Relaxed surfaces of Zr3Zn2Mg2 (I4/mmm)

Miller indices refer to the conventional cell with roughly a = 3.3 Å, c = 26.2 Å. A slab's termination, or an adsorbate's site, needn't be the most stable one. Unless it was free, the lattice is the bulk crystal's, which may come from another functional.

A (001) slab (2 Mg, 2 Zn and 3 Zr atoms), relaxed in r2SCAN:
7
Lattice="3.168 0 0 0 3.168 0 0 0 26.7663" pbc="T T F"
Mg 0 0 7.587
Zr 1.584 1.584 9.735
Zn 0 0 11.542
Zr 1.584 1.584 13.383
Zn 0 0 15.224
Zr 1.584 1.584 17.031
Mg 0 0 19.179
